Relaxed structures from a DFT study of SiMe2(NMe2)2 adsorbed on α-cristobalite SiO2(101) with 4.9 Si-CH3 per nm²

They can include metastable forms and reference structures, such as a clean host or a free molecule. Learned potentials proposed many of the starting structures, and made any amorphous part.

A slab (C14H50N2O56Si33), relaxed in r2SCAN+rVV10 with the first 40 atoms held:
155
Lattice="12.8567 0 0 -2.0524 12.6918 0 0 0 30" pbc="T T F"
H 7.08 2.814 5
H 3.353 5.987 5
H -0.375 9.16 5
H 8.755 12.333 5
H 1.73 0.184 5.474
H 10.859 3.357 5.474
H 7.132 6.53 5.474
H 3.405 9.703 5.474
O 5.86 1.102 6.332
O 2.133 4.275 6.332
O 11.262 7.448 6.332
O 7.535 10.621 6.332
Si 6.589 2.542 6.355
Si 2.862 5.715 6.355
Si -0.866 8.888 6.355
Si 8.264 12.061 6.355
Si 2.254 0.294 6.843
O 9.267 0.518 6.773
Si 11.383 3.467 6.843
O 5.539 3.691 6.773
Si 7.656 6.64 6.843
O 1.812 6.864 6.773
Si 3.929 9.813 6.843
O 10.941 10.037 6.773
O 0 2.816 6.898
O 9.129 5.989 6.898
O 5.402 9.162 6.898
O 1.675 12.335 6.898
Si 5.232 0.017 7.345
O 2.383 1.84 7.29
Si 1.505 3.19 7.345
O 11.512 5.013 7.29
Si 10.634 6.363 7.345
O 7.785 8.186 7.29
Si 6.907 9.536 7.345
O 4.058 11.358 7.29
O 7.806 2.577 7.414
O 4.078 5.75 7.414
O 0.351 8.923 7.414
O 9.48 12.096 7.414
Si 9.103 1.72 7.841
Si 5.376 4.893 7.841
Si 1.648 8.067 7.842
Si 10.779 11.237 7.846
O 10.409 2.672 7.866
O 6.681 5.846 7.865
O 2.955 9.017 7.865
O -0.775 12.193 7.865
O 5.267 0.647 8.836
O 1.555 3.796 8.842
O 10.675 6.977 8.844
O 6.946 10.16 8.835
O 8.885 1.126 9.322
O 5.163 4.3 9.323
O 1.429 7.482 9.328
O 10.591 10.634 9.331
Si 4.726 0.365 10.329
Si 1.005 3.536 10.334
Si 10.137 6.709 10.341
Si 6.403 9.891 10.329
O 1.93 11.621 10.328
O 0.245 2.114 10.378
O 9.377 5.286 10.361
O 5.654 8.462 10.356
O -0.025 4.716 10.718
O 5.368 11.055 10.748
O 10.991 0.594 10.827
Si 9.53 1.279 10.793
O 3.69 1.521 10.776
O 7.265 3.773 10.839
Si 5.802 4.454 10.797
O 3.537 6.946 10.829
Si 2.073 7.626 10.8
O 9.107 7.878 10.765
Si -1.642 10.792 10.813
O -0.176 10.123 10.902
O 9.683 2.83 11.23
O 5.952 6.007 11.233
O -1.5 12.347 11.234
Si 5.027 7.34 11.347
O 2.228 9.172 11.256
O 5.939 0.4 11.402
Si 12.478 0.982 11.357
O 2.21 3.571 11.415
Si 8.758 4.162 11.353
O 11.344 6.728 11.423
O 7.62 9.933 11.394
Si 1.331 10.527 11.369
O 8.555 0.53 11.838
O 4.828 3.701 11.837
Si -0.189 5.877 11.843
O 1.105 6.861 11.842
Si 8.925 9.076 11.848
Si 5.205 12.248 11.84
Si 3.53 2.727 11.856
O 10.23 10.04 11.851
C 12.392 1.52 13.119
C 8.69 4.744 13.103
C 4.946 7.933 13.095
C 1.368 11.196 13.094
H 7.874 5.461 13.218
H 4.044 8.533 13.237
H 2.12 11.981 13.192
H 11.576 2.232 13.255
H 0.4 11.637 13.342
H 9.611 5.235 13.421
H 5.8 8.552 13.371
H 0.454 1.994 13.464
C -0.336 5.139 13.522
C 3.354 2.12 13.587
H 11.66 4.473 13.593
H 7.796 7.785 13.606
C 8.668 8.437 13.555
H 4.21 10.867 13.616
C 5.016 11.598 13.55
H 2.585 1.355 13.686
H 0.559 4.543 13.715
H 12.193 0.656 13.758
H 8.498 3.906 13.776
H 4.896 7.087 13.784
H -1.233 7.934 13.76
H 1.585 10.428 13.841
H 4.3 1.692 13.928
H 9.53 7.861 13.89
H 0.386 8.61 13.856
H 5.94 11.113 13.874
H 4.799 12.409 14.249
H 3.106 2.951 14.252
H -0.405 5.893 14.309
H 8.522 9.261 14.257
H 2.313 6.862 14.385
C -0.565 8.536 14.384
H -1.003 9.544 14.445
C 2.299 6.663 15.459
H 1.913 5.651 15.6
N -0.379 7.939 15.691
H 3.329 6.671 15.822
H 10.625 6.942 15.82
H 3.884 8.875 15.889
H 3.588 10.613 15.865
H 1.348 11.471 16.149
N 1.891 9.441 16.241
C 11.233 7.675 16.371
Si 1.197 7.857 16.379
C 3.316 9.676 16.363
H 10.622 8.586 16.472
H 0.051 10.366 16.63
C 1.119 10.569 16.73
H 11.409 7.275 17.368
H 3.648 9.76 17.412
H 1.327 10.797 17.788
H 0.594 6.293 18.242
C 1.037 7.288 18.154
H 2.034 7.239 18.601
H 0.443 7.977 18.759

A slab (C14H50N2O56Si33), relaxed in r2SCAN+rVV10 with the first 40 atoms held:
155
Lattice="12.8567 0 0 -2.0524 12.6918 0 0 0 30" pbc="T T F"
H 7.08 2.814 5
H 3.353 5.987 5
H -0.375 9.16 5
H 8.755 12.333 5
H 1.73 0.184 5.474
H 10.859 3.357 5.474
H 7.132 6.53 5.474
H 3.405 9.703 5.474
O 5.86 1.102 6.332
O 2.133 4.275 6.332
O 11.262 7.448 6.332
O 7.535 10.621 6.332
Si 6.589 2.542 6.355
Si 2.862 5.715 6.355
Si -0.866 8.888 6.355
Si 8.264 12.061 6.355
Si 2.254 0.294 6.843
O 9.267 0.518 6.773
Si 11.383 3.467 6.843
O 5.539 3.691 6.773
Si 7.656 6.64 6.843
O 1.812 6.864 6.773
Si 3.929 9.813 6.843
O 10.941 10.037 6.773
O 0 2.816 6.898
O 9.129 5.989 6.898
O 5.402 9.162 6.898
O 1.675 12.335 6.898
Si 5.232 0.017 7.345
O 2.383 1.84 7.29
Si 1.505 3.19 7.345
O 11.512 5.013 7.29
Si 10.634 6.363 7.345
O 7.785 8.186 7.29
Si 6.907 9.536 7.345
O 4.058 11.358 7.29
O 7.806 2.577 7.414
O 4.078 5.75 7.414
O 0.351 8.923 7.414
O 9.48 12.096 7.414
Si 9.103 1.719 7.842
Si 5.375 4.893 7.841
Si 1.649 8.066 7.84
Si 10.778 11.24 7.843
O 10.408 2.673 7.865
O 6.68 5.845 7.865
O 2.954 9.018 7.865
O -0.773 12.191 7.864
O 5.276 0.632 8.842
O 1.544 3.82 8.837
O 10.673 6.975 8.843
O 6.952 10.148 8.842
O 8.896 1.115 9.321
O 5.161 4.292 9.32
O 1.434 7.463 9.318
O 10.57 10.655 9.33
Si 4.747 0.342 10.339
O 0.283 2.069 10.301
Si 1.011 3.51 10.329
Si 10.14 6.691 10.339
Si 6.42 9.868 10.338
O 1.958 11.598 10.347
O 9.389 5.264 10.359
O 5.675 8.437 10.365
O 11.008 0.587 10.834
Si 9.543 1.262 10.792
O 3.703 1.491 10.779
O 7.273 3.75 10.819
Si 5.81 4.431 10.79
O -0.037 4.647 10.796
O 3.554 6.926 10.812
Si 2.086 7.598 10.787
O 9.1 7.847 10.771
O -0.176 10.119 10.835
Si -1.645 10.788 10.806
O 5.38 11.028 10.759
O 9.69 2.813 11.227
O 5.965 5.98 11.235
O 2.231 9.145 11.238
Si 12.5 0.993 11.339
Si 8.761 4.141 11.346
Si 5.04 7.313 11.347
Si 1.322 10.489 11.345
O -1.506 12.332 11.277
O 5.957 0.377 11.415
O 2.224 3.539 11.403
O 11.358 6.718 11.406
O 7.633 9.907 11.409
O 8.574 0.504 11.836
O 4.84 3.673 11.832
O 1.123 6.828 11.825
O 10.249 10.002 11.834
Si 5.224 12.223 11.849
Si 3.542 2.701 11.853
Si -0.186 5.871 11.859
Si 8.939 9.046 11.857
C 12.437 1.721 13.031
H 11.65 2.478 13.04
C 8.68 4.704 13.102
C 4.95 7.885 13.1
C 1.27 11.091 13.087
H 7.823 5.366 13.24
H 4.112 8.575 13.217
H 0.558 11.914 13.162
H 0.515 2.218 13.298
H 9.574 5.246 13.413
H 5.855 8.399 13.425
H 2.237 11.458 13.434
C 3.368 2.087 13.581
C -0.356 5.301 13.602
H 7.963 7.63 13.613
C 8.727 8.407 13.571
C 5.072 11.57 13.563
H 2.532 1.396 13.696
H 11.67 4.612 13.749
H 4.287 10.821 13.659
H 12.206 0.992 13.809
H 8.552 3.844 13.765
H 4.781 7.035 13.766
H 0.939 10.298 13.76
H 4.279 1.565 13.882
H 0.56 4.796 13.918
H 9.665 7.972 13.927
H 6.016 11.103 13.854
H -1.552 11.752 13.972
H 9.633 11.218 14.115
H 3.215 2.921 14.269
H -0.505 6.162 14.258
H 8.445 9.207 14.262
H 4.869 12.378 14.269
H 9.705 0.291 14.441
C 10.578 11.296 14.653
H 10.925 10.272 14.864
H 10.26 1.668 15.389
C 9.812 0.673 15.459
H 1.541 0.245 15.822
H 8.809 0.799 15.875
N 10.421 12.09 15.852
H 6.409 9.578 16.215
H 6.15 11.321 16.298
Si 8.852 12.292 16.53
C -1.176 12.379 16.497
N 8.135 10.714 16.611
H 8.67 8.681 16.713
C 6.709 10.496 16.737
H -0.642 11.461 16.788
H 9.968 9.822 17.093
C 8.899 9.634 17.205
H 0.729 0.288 17.393
H 6.393 10.389 17.787
H 11.551 1.407 18.136
C 11.093 0.418 18.202
H 8.683 9.509 18.278
H 10.104 0.548 18.651
H 9.635 12.508 18.893

A slab (C14H50N2O56Si33), relaxed in r2SCAN+rVV10 with the first 40 atoms held:
155
Lattice="12.8567 0 0 -2.0524 12.6918 0 0 0 30" pbc="T T F"
H 7.08 2.814 5
H 3.353 5.987 5
H -0.375 9.16 5
H 8.755 12.333 5
H 1.73 0.184 5.474
H 10.859 3.357 5.474
H 7.132 6.53 5.474
H 3.405 9.703 5.474
O 5.86 1.102 6.332
O 2.133 4.275 6.332
O 11.262 7.448 6.332
O 7.535 10.621 6.332
Si 6.589 2.542 6.355
Si 2.862 5.715 6.355
Si -0.866 8.888 6.355
Si 8.264 12.061 6.355
Si 2.254 0.294 6.843
O 9.267 0.518 6.773
Si 11.383 3.467 6.843
O 5.539 3.691 6.773
Si 7.656 6.64 6.843
O 1.812 6.864 6.773
Si 3.929 9.813 6.843
O 10.941 10.037 6.773
O 0 2.816 6.898
O 9.129 5.989 6.898
O 5.402 9.162 6.898
O 1.675 12.335 6.898
Si 5.232 0.017 7.345
O 2.383 1.84 7.29
Si 1.505 3.19 7.345
O 11.512 5.013 7.29
Si 10.634 6.363 7.345
O 7.785 8.186 7.29
Si 6.907 9.536 7.345
O 4.058 11.358 7.29
O 7.806 2.577 7.414
O 4.078 5.75 7.414
O 0.351 8.923 7.414
O 9.48 12.096 7.414
Si 9.103 1.72 7.841
Si 5.376 4.892 7.843
Si 1.648 8.066 7.84
Si 10.778 11.239 7.841
O 10.409 2.671 7.865
O 6.68 5.846 7.865
O 2.954 9.017 7.865
O -0.774 12.191 7.865
O 5.278 0.628 8.844
O 1.546 3.8 8.844
O 10.68 6.999 8.834
O 6.951 10.145 8.843
O 8.888 1.128 9.324
O 5.17 4.292 9.325
O 1.429 7.464 9.318
O 10.565 10.641 9.321
Si 4.749 0.349 10.342
Si 1.023 3.517 10.344
O 9.416 5.245 10.282
Si 10.144 6.686 10.324
Si 6.419 9.866 10.339
O 0.285 2.082 10.368
O 5.663 8.441 10.369
O 1.95 11.61 10.362
O 11.005 0.589 10.815
Si 9.541 1.269 10.793
O 3.711 1.507 10.771
O 7.288 3.764 10.829
Si 5.821 4.436 10.795
O -0.02 4.668 10.78
O 3.545 6.922 10.806
Si 2.081 7.604 10.786
O 9.095 7.823 10.789
O -0.172 10.104 10.814
Si -1.64 10.774 10.791
O 5.386 11.033 10.759
O 9.693 2.815 11.248
O 5.96 5.987 11.236
O 2.238 9.153 11.23
O -1.499 12.32 11.249
Si 8.787 4.165 11.323
Si 5.028 7.314 11.346
Si 1.316 10.487 11.345
O 5.96 0.382 11.418
Si 12.493 0.967 11.351
O 2.241 3.559 11.411
O 11.353 6.71 11.403
O 7.636 9.895 11.407
O 8.576 0.506 11.838
O 4.857 3.673 11.841
O 1.113 6.849 11.833
O 10.255 9.999 11.828
Si 3.553 2.708 11.855
Si -0.184 5.875 11.855
Si 8.946 9.042 11.856
Si 5.226 12.224 11.852
C 8.744 4.871 13.018
H 7.956 5.627 13.044
C 12.391 1.553 13.099
C 4.912 7.879 13.098
C 1.232 11.062 13.096
H 11.578 2.276 13.192
H 4.113 8.617 13.189
H 0.424 11.788 13.205
H 9.681 5.368 13.278
H 0.451 2.035 13.44
H 2.155 11.539 13.428
H 5.832 8.332 13.468
C 3.372 2.069 13.573
C -0.353 5.258 13.583
C 8.764 8.455 13.592
H 4.266 10.822 13.64
C 5.062 11.562 13.561
H 2.532 1.382 13.671
H 11.699 4.531 13.692
H 4.662 7.035 13.746
H 7.93 7.766 13.715
H 12.173 0.716 13.767
H 8.52 4.135 13.794
H 1.022 10.222 13.76
H 4.278 1.532 13.863
H 6.761 2.369 13.919
H 0.579 4.778 13.892
H 9.673 7.941 13.911
H 5.998 11.081 13.856
H 9.054 1.734 14.166
H 3.229 2.89 14.279
H -0.545 6.086 14.269
H 8.607 9.305 14.261
H 4.858 12.363 14.273
C 6.668 2.487 15.008
H 6.45 5.862 15.065
H 5.954 3.293 15.191
C 8.979 1.843 15.255
H 6.231 1.555 15.405
H 9.951 2.172 15.626
N 7.951 2.808 15.597
H 8.106 6.095 15.639
H 8.78 0.84 15.666
C 7.065 6.048 15.961
H 10.107 4.83 16.311
H 6.787 7.036 16.35
H 4.791 4.796 16.707
N 6.886 5.029 16.973
Si 8.005 3.724 17.07
C 9.749 4.372 17.237
H 10.452 3.58 17.503
C 5.538 5.001 17.492
H 5.277 5.967 17.941
H 9.793 5.126 18.026
H 5.433 4.237 18.261
H 6.597 2.189 18.45
C 7.562 2.688 18.563
H 8.314 1.905 18.695
H 7.533 3.273 19.485

A slab (C14H50N2O56Si33), relaxed in r2SCAN+rVV10 with the first 40 atoms held:
155
Lattice="12.8567 0 0 -2.0524 12.6918 0 0 0 30" pbc="T T F"
H 7.08 2.814 5
H 3.353 5.987 5
H -0.375 9.16 5
H 8.755 12.333 5
H 1.73 0.184 5.474
H 10.859 3.357 5.474
H 7.132 6.53 5.474
H 3.405 9.703 5.474
O 5.86 1.102 6.332
O 2.133 4.275 6.332
O 11.262 7.448 6.332
O 7.535 10.621 6.332
Si 6.589 2.542 6.355
Si 2.862 5.715 6.355
Si -0.866 8.888 6.355
Si 8.264 12.061 6.355
Si 2.254 0.294 6.843
O 9.267 0.518 6.773
Si 11.383 3.467 6.843
O 5.539 3.691 6.773
Si 7.656 6.64 6.843
O 1.812 6.864 6.773
Si 3.929 9.813 6.843
O 10.941 10.037 6.773
O 0 2.816 6.898
O 9.129 5.989 6.898
O 5.402 9.162 6.898
O 1.675 12.335 6.898
Si 5.232 0.017 7.345
O 2.383 1.84 7.29
Si 1.505 3.19 7.345
O 11.512 5.013 7.29
Si 10.634 6.363 7.345
O 7.785 8.186 7.29
Si 6.907 9.536 7.345
O 4.058 11.358 7.29
O 7.806 2.577 7.414
O 4.078 5.75 7.414
O 0.351 8.923 7.414
O 9.48 12.096 7.414
Si 9.103 1.72 7.841
Si 5.376 4.893 7.841
Si 1.648 8.066 7.842
Si 10.778 11.238 7.842
O 10.408 2.672 7.865
O 6.681 5.846 7.865
O 2.954 9.017 7.865
O -0.775 12.192 7.865
O 5.277 0.655 8.832
O 1.55 3.798 8.843
O 10.678 6.977 8.842
O 6.946 10.147 8.843
O 8.89 1.121 9.321
O 5.163 4.299 9.324
O 1.432 7.475 9.326
O 10.57 10.636 9.323
Si 4.733 0.354 10.321
Si 1.012 3.535 10.34
Si 10.144 6.71 10.34
Si 6.417 9.877 10.342
O 1.942 11.611 10.288
O 0.244 2.116 10.379
O 9.393 5.282 10.369
O 5.673 8.446 10.382
O -0.01 4.715 10.748
O 10.996 0.586 10.832
Si 9.535 1.271 10.793
O 3.688 1.499 10.777
O 7.277 3.77 10.825
Si 5.809 4.441 10.796
O 3.543 6.943 10.824
Si 2.081 7.628 10.796
O 9.11 7.876 10.76
O -0.173 10.113 10.835
Si -1.638 10.79 10.793
O 5.379 11.038 10.764
O 9.692 2.822 11.228
O 5.95 5.988 11.25
O 2.238 9.177 11.236
O -1.49 12.344 11.219
Si 1.324 10.521 11.324
O 5.94 0.38 11.402
Si 12.486 0.977 11.355
O 2.224 3.56 11.414
Si 8.766 4.154 11.351
O 11.355 6.744 11.417
Si 5.029 7.325 11.361
O 7.635 9.924 11.409
O 8.557 0.524 11.836
O 4.844 3.67 11.833
Si -0.182 5.896 11.849
O 1.111 6.878 11.848
Si 8.947 9.071 11.849
O 10.25 10.039 11.844
Si 5.21 12.238 11.847
Si 3.538 2.707 11.855
C 1.293 11.199 13.035
C 12.412 1.518 13.119
C 8.69 4.721 13.105
C 4.928 7.9 13.113
H 0.412 11.838 13.143
H 7.883 5.447 13.221
H 4.093 8.597 13.22
H 2.171 11.814 13.238
H 11.545 2.164 13.273
H 0.442 2.07 13.43
H 9.616 5.194 13.435
H 5.831 8.41 13.447
C -0.361 5.214 13.55
C 3.363 2.1 13.586
H 11.74 4.431 13.591
H 7.915 7.736 13.648
C 8.759 8.419 13.56
C 5.029 11.602 13.565
H 2.552 1.382 13.698
H 4.218 10.88 13.652
H 12.302 0.65 13.773
H 8.481 3.878 13.766
H 4.745 7.054 13.779
H 9.66 7.873 13.847
H -0.43 8.603 13.771
H 1.234 10.419 13.799
H 4.289 1.615 13.905
H 0.589 4.782 13.875
H 5.953 11.111 13.879
H 3.175 2.937 14.262
H -0.634 5.994 14.262
H 8.619 9.233 14.276
H 4.832 12.421 14.262
H 1.664 7.682 14.531
C -0.687 8.872 14.805
H -1.288 9.781 14.761
H 11.533 8.065 15.205
C 1.389 7.924 15.566
N 0.508 9.077 15.597
H 2.497 11.469 15.685
H 0.129 12.187 15.695
H 0.928 7.021 15.999
H 3.714 10.239 16.049
H 2.304 8.135 16.123
H -1.408 11.527 16.25
C 3.045 10.991 16.499
C -0.364 11.686 16.531
Si 0.502 10.099 17.001
H 3.68 11.75 16.973
H -0.356 12.369 17.384
N 2.132 10.406 17.457
H -1.43 9.159 18.191
H 3.493 8.991 18.264
C -0.379 9.31 18.451
C 2.817 9.803 18.578
H 0.034 8.331 18.706
H 3.43 10.547 19.103
H 2.107 9.391 19.293
H -0.351 9.933 19.349
